Relaxed point defects in ZrO2 (Pca21)

Each is one defect in a periodic cell, named by the atoms that it adds and removes. Nearby atoms may have rearranged, and its site needn't be the most stable one. Unless it was free, the lattice is the bulk crystal's, which may come from another functional.

Ti in place of one Zr atom (O64TiZr31, charge -2, atomic moments summing to 1.7 μB), relaxed in HSE06:
96
Lattice="10.5737 0 0 5.2868 -10.1458 0 5.2868 0 -10.1966" pbc="T T T"
Zr 10.729 -3.865 -10.188
Zr 16.033 -3.897 -10.179
Zr 13.398 -1.165 -10.191
Ti 10.792 -8.966 -10.141
O 14.623 -9.967 -8.929
O 19.859 -9.978 -8.894
O 17.295 -5.26 -8.907
O 12.014 -5.243 -8.914
O 9.374 -4.897 -8.911
O 14.656 -4.897 -8.907
O 11.968 -0.197 -8.928
O 6.71 -0.254 -8.849
O 16.578 -7.956 -8.387
O 8.643 -7.262 -8.36
O 13.95 -7.285 -8.403
O 5.994 -2.889 -8.368
O 11.292 -2.874 -8.371
O 8.653 -2.221 -8.379
O 13.94 -2.222 -8.384
O 11.331 -7.92 -8.31
Zr 13.014 -8.958 -7.657
Zr 18.35 -8.982 -7.676
Zr 15.699 -6.265 -7.654
Zr 5.115 -1.15 -7.675
Zr 10.389 -1.184 -7.659
Zr 10.415 -6.276 -7.64
Zr 7.759 -3.892 -7.643
Zr 13.056 -3.888 -7.641
O 9.141 -9.964 -6.357
O 14.425 -9.977 -6.38
O 6.483 -5.253 -6.359
O 11.78 -5.248 -6.358
O 9.127 -4.892 -6.352
O 14.422 -4.898 -6.362
O 11.79 -0.189 -6.386
O 6.484 -0.176 -6.338
O 7.224 -7.944 -5.855
O 15.142 -7.279 -5.856
O 12.514 -7.949 -5.806
O 9.869 -7.269 -5.817
O 7.217 -2.87 -5.829
O 12.506 -2.875 -5.824
O 4.569 -2.206 -5.83
O 9.864 -2.202 -5.84
Zr 10.743 -8.954 -5.076
Zr 16.038 -8.961 -5.122
Zr 8.093 -6.268 -5.084
Zr 13.394 -6.263 -5.085
Zr 5.453 -3.885 -5.082
Zr 10.737 -3.881 -5.084
Zr 8.103 -1.184 -5.092
Zr 13.393 -1.185 -5.092
O 9.378 -9.985 -3.819
O 14.671 -9.963 -3.837
O 6.758 -5.221 -3.815
O 12.02 -5.246 -3.815
O 9.387 -4.899 -3.81
O 14.668 -4.907 -3.806
O 6.742 -0.175 -3.805
O 12.004 -0.164 -3.839
O 6.013 -7.913 -3.356
O 11.292 -7.945 -3.274
O 8.666 -7.285 -3.303
O 13.929 -7.283 -3.296
O 6.004 -2.855 -3.285
O 11.293 -2.865 -3.277
O 3.361 -2.204 -3.282
O 8.658 -2.211 -3.306
Zr 13.074 -8.97 -2.529
Zr 7.724 -8.948 -2.517
Zr 5.116 -6.299 -2.485
Zr 10.409 -6.264 -2.54
Zr 7.771 -3.87 -2.537
Zr 13.049 -3.883 -2.532
Zr 5.122 -1.175 -2.535
Zr 10.426 -1.152 -2.513
O 14.374 -10.051 -1.327
O 9.154 -9.941 -1.27
O 11.783 -5.258 -1.271
O 6.48 -5.211 -1.264
O 3.847 -4.855 -1.259
O 9.127 -4.901 -1.269
O 1.299 -0.261 -1.294
O 6.477 -0.17 -1.267
O 7.23 -7.869 -0.83
O 4.519 -7.23 -0.768
O 12.491 -7.96 -0.726
O 9.872 -7.26 -0.733
O 1.933 -2.897 -0.711
O 7.202 -2.853 -0.738
O 4.559 -2.183 -0.733
O 9.858 -2.229 -0.733
Zr 10.725 -8.959 -0.004
Zr 8.075 -6.269 -0.004
Zr 13.423 -6.285 -0.001
Zr 2.772 -1.153 -0.004

Ti in place of one Zr atom (O64TiZr31, charge +1, atomic moments summing to 0.9 μB), loosely relaxed in HSE06:
96
Lattice="10.5737 0 0 5.2868 -10.1458 0 5.2868 0 -10.1966" pbc="T T T"
Zr 16.022 -8.952 -10.181
Zr 13.415 -6.152 -10.153
Zr 10.74 -3.886 -10.184
Zr 16.038 -3.864 -10.195
Zr 8.087 -1.189 -10.182
Ti 10.744 -9.06 -10.101
Zr 18.641 -6.251 -10.136
O 20.008 -9.935 -8.974
O 14.666 -9.97 -8.921
O 12.021 -5.228 -8.891
O 17.313 -5.236 -8.911
O 9.388 -4.907 -8.906
O 14.662 -4.881 -8.907
O 6.724 -0.16 -8.929
O 12.034 -0.148 -8.913
O 11.258 -7.992 -8.438
O 16.581 -7.917 -8.402
O 8.645 -7.261 -8.374
O 13.926 -7.266 -8.399
O 6.021 -2.858 -8.39
O 11.301 -2.848 -8.404
O 8.654 -2.2 -8.394
O 13.94 -2.171 -8.378
Zr 13.043 -8.946 -7.65
Zr 5.136 -1.18 -7.652
Zr 18.344 -8.942 -7.636
Zr 10.426 -6.287 -7.637
Zr 15.692 -6.26 -7.619
Zr 7.781 -3.875 -7.621
Zr 13.047 -3.854 -7.615
Zr 10.413 -1.181 -7.637
O 9.137 -9.972 -6.39
O 14.418 -9.964 -6.372
O 6.484 -5.244 -6.362
O 11.769 -5.24 -6.354
O 9.13 -4.909 -6.359
O 14.409 -4.898 -6.356
O 6.497 -0.173 -6.37
O 11.778 -0.173 -6.36
O 7.199 -7.941 -5.851
O 12.477 -7.921 -5.867
O 9.846 -2.21 -5.851
O 9.844 -7.289 -5.841
O 15.128 -7.28 -5.84
O 7.208 -2.869 -5.83
O 12.482 -2.862 -5.836
O 4.563 -2.204 -5.849
Zr 10.741 -8.96 -5.094
Zr 16.011 -8.964 -5.1
Zr 8.091 -6.267 -5.092
Zr 13.372 -6.259 -5.082
Zr 5.443 -3.878 -5.093
Zr 10.726 -3.883 -5.076
Zr 8.095 -1.182 -5.094
Zr 13.385 -1.194 -5.106
O 9.353 -9.971 -3.825
O 14.655 -9.972 -3.82
O 6.716 -5.252 -3.81
O 12.014 -5.252 -3.804
O 9.363 -4.914 -3.809
O 14.661 -4.903 -3.808
O 6.72 -0.177 -3.817
O 12.008 -0.198 -3.805
O 6.038 -7.938 -3.319
O 11.3 -7.935 -3.295
O 8.644 -7.294 -3.285
O 13.966 -7.287 -3.271
O 6.008 -2.867 -3.287
O 11.294 -2.876 -3.272
O 3.366 -2.219 -3.304
O 8.658 -2.209 -3.295
Zr 7.753 -8.987 -2.594
Zr 5.157 -6.268 -2.572
Zr 7.767 -3.875 -2.55
Zr 13.063 -8.968 -2.539
Zr 10.406 -6.268 -2.542
Zr 13.054 -3.897 -2.539
Zr 5.112 -1.197 -2.546
Zr 10.397 -1.176 -2.52
O 9.075 -9.964 -1.265
O 14.38 -10.008 -1.276
O 6.51 -5.269 -1.253
O 11.768 -5.253 -1.252
O 3.86 -5.011 -1.254
O 9.151 -4.868 -1.26
O 6.452 -0.16 -1.264
O 1.131 -0.092 -1.214
O 1.927 -2.861 -0.755
O 4.55 -2.228 -0.759
O 7.103 -7.906 -0.689
O 12.532 -7.922 -0.734
O 4.8 -7.495 -0.716
O 9.779 -7.301 -0.745
O 7.206 -2.87 -0.747
O 9.853 -2.204 -0.731
Zr 8.088 -1.186 0
